Relaxed structures: In2Te

Films of In2Te with (0001) faces were cut to different thicknesses. Each has the bulk's composition, and bare surfaces. The in-plane lattice was held at the bulk's, and all atoms relaxed.

In2Te (P-3m1), relaxed in LDA (GPAW):
{"group": "P-3m1", "cell": {"a": 4.192, "c": 5.513}, "sites": [["In", "2d", "1/3", "2/3", 0.3333], ["Te", "1a", 0, 0, 0]]}

In2Te (P-3m1), relaxed in r2SCAN+SOC (our DFT code):
{"group": "P-3m1", "cell": {"a": 4.412, "c": 5.541}, "sites": [["In", "2d", "1/3", "2/3", 0.3279], ["Te", "1a", 0, 0, 0]]}

The (0001) surface of In2Te (P-3m1), 5.5 Å film, relaxed in r2SCAN (our DFT code):
3
Lattice="4.449 0 0 -2.2245 3.853 0 0 0 16.6387" pbc="T T F"
In 0 2.569 6.473
Te 0 0 8.319
In 2.225 1.284 10.166

The (0001) surface of In2Te (P-3m1), 5.5 Å film, relaxed in PBEsol (our DFT code):
3
Lattice="4.317 0 0 -2.1585 3.7386 0 0 0 16.6387" pbc="T T F"
In 0 2.492 6.457
Te 0 0 8.319
In 2.159 1.246 10.182

The (0001) surface of In2Te (P-3m1), 5.5 Å film, relaxed in LDA (GPAW):
3
Lattice="4.1924 0 0 -2.0962 3.6307 0 0 0 16.6387" pbc="T T F"
In 0 2.42 6.452
Te 0 0 8.319
In 2.096 1.21 10.186

The (0001) surface of In2Te (P-3m1), 5.5 Å film, relaxed in r2SCAN+SOC (our DFT code):
3
Lattice="4.4119 0 0 -2.2059 3.8208 0 0 0 16.6387" pbc="T T F"
In 0 2.547 6.458
Te 0 0 8.319
In 2.206 1.274 10.18

The (0001) surface of In2Te (P-3m1), 11.0 Å film, relaxed in r2SCAN (our DFT code):
6
Lattice="4.449 0 0 -2.2245 3.853 0 0 0 22.161" pbc="T T F"
In 0 2.569 6.512
Te 0 0 8.361
In 2.225 1.284 10.15
In 0 2.569 12.011
Te 0 0 13.8
In 2.225 1.284 15.649

The (0001) surface of In2Te (P-3m1), 11.0 Å film, relaxed in PBEsol (our DFT code):
6
Lattice="4.317 0 0 -2.1585 3.7386 0 0 0 22.161" pbc="T T F"
In 0 2.492 6.464
Te 0 0 8.356
In 2.159 1.246 10.15
In 0 2.492 12.011
Te 0 0 13.805
In 2.159 1.246 15.697

The (0001) surface of In2Te (P-3m1), 11.0 Å film, relaxed in LDA (GPAW):
6
Lattice="4.1924 0 0 -2.0962 3.6307 0 0 0 22.161" pbc="T T F"
In 0 2.42 6.461
Te 0 0 8.359
In 2.096 1.21 10.164
In 0 2.42 11.997
Te 0 0 13.802
In 2.096 1.21 15.7

The (0001) surface of In2Te (P-3m1), 11.0 Å film, relaxed in r2SCAN+SOC (our DFT code):
6
Lattice="4.4119 0 0 -2.2059 3.8208 0 0 0 22.161" pbc="T T F"
In 0 2.547 6.474
Te 0 0 8.341
In 2.206 1.274 10.143
In 0 2.547 12.018
Te 0 0 13.82
In 2.206 1.274 15.687

The (0001) surface of In2Te (P-3m1), 16.6 Å film, relaxed in r2SCAN (our DFT code):
9
Lattice="4.449 0 0 -2.2245 3.853 0 0 0 27.6832" pbc="T T F"
In 0 2.569 6.551
Te 0 0 8.401
In 2.225 1.284 10.187
In 0 2.569 12.056
Te 0 0 13.842
In 2.225 1.284 15.627
In 0 2.569 17.496
Te 0 0 19.282
In 2.225 1.284 21.132

The (0001) surface of In2Te (P-3m1), 16.6 Å film, relaxed in PBEsol (our DFT code):
9
Lattice="4.317 0 0 -2.1585 3.7386 0 0 0 27.6832" pbc="T T F"
In 0 2.492 6.46
Te 0 0 8.356
In 2.159 1.246 10.161
In 0 2.492 12.024
Te 0 0 13.842
In 2.159 1.246 15.659
In 0 2.492 17.522
Te 0 0 19.327
In 2.159 1.246 21.224

The (0001) surface of In2Te (P-3m1), 16.6 Å film, relaxed in LDA (GPAW):
9
Lattice="4.1924 0 0 -2.0962 3.6307 0 0 0 27.6832" pbc="T T F"
In 0 2.42 6.46
Te 0 0 8.365
In 2.096 1.21 10.181
In 0 2.42 12.013
Te 0 0 13.842
In 2.096 1.21 15.67
In 0 2.42 17.503
Te 0 0 19.318
In 2.096 1.21 21.223

The (0001) surface of In2Te (P-3m1), 16.6 Å film, relaxed in r2SCAN+SOC (our DFT code):
9
Lattice="4.4119 0 0 -2.2059 3.8208 0 0 0 27.6832" pbc="T T F"
In 0 2.547 6.475
Te 0 0 8.347
In 2.206 1.274 10.152
In 0 2.547 12.033
Te 0 0 13.842
In 2.206 1.274 15.65
In 0 2.547 17.531
Te 0 0 19.336
In 2.206 1.274 21.209

The (0001) surface of In2Te (P-3m1), 22.1 Å film, relaxed in r2SCAN (our DFT code):
12
Lattice="4.449 0 0 -2.2245 3.853 0 0 0 33.2055" pbc="T T F"
In 0 2.569 6.544
Te 0 0 8.396
In 2.225 1.284 10.192
In 0 2.569 12.079
Te 0 0 13.859
In 2.225 1.284 15.656
In 0 2.569 17.55
Te 0 0 19.346
In 2.225 1.284 21.127
In 0 2.569 23.013
Te 0 0 24.81
In 2.225 1.284 26.662

The (0001) surface of In2Te (P-3m1), 22.1 Å film, relaxed in PBEsol (our DFT code):
12
Lattice="4.317 0 0 -2.1585 3.7386 0 0 0 33.2055" pbc="T T F"
In 0 2.492 6.466
Te 0 0 8.356
In 2.159 1.246 10.166
In 0 2.492 12.031
Te 0 0 13.835
In 2.159 1.246 15.67
In 0 2.492 17.535
Te 0 0 19.37
In 2.159 1.246 21.174
In 0 2.492 23.039
Te 0 0 24.85
In 2.159 1.246 26.739

The (0001) surface of In2Te (P-3m1), 22.1 Å film, relaxed in LDA (GPAW):
12
Lattice="4.1924 0 0 -2.0962 3.6307 0 0 0 33.2055" pbc="T T F"
In 0 2.42 6.458
Te 0 0 8.358
In 2.096 1.21 10.18
In 0 2.42 12.018
Te 0 0 13.838
In 2.096 1.21 15.682
In 0 2.42 17.523
Te 0 0 19.367
In 2.096 1.21 21.187
In 0 2.42 23.026
Te 0 0 24.847
In 2.096 1.21 26.747

The (0001) surface of In2Te (P-3m1), 22.1 Å film, relaxed in r2SCAN+SOC (our DFT code):
12
Lattice="4.4119 0 0 -2.2059 3.8208 0 0 0 33.2055" pbc="T T F"
In 0 2.547 6.45
Te 0 0 8.326
In 2.206 1.274 10.14
In 0 2.547 12.033
Te 0 0 13.832
In 2.206 1.274 15.657
In 0 2.547 17.548
Te 0 0 19.374
In 2.206 1.274 21.172
In 0 2.547 23.065
Te 0 0 24.88
In 2.206 1.274 26.755
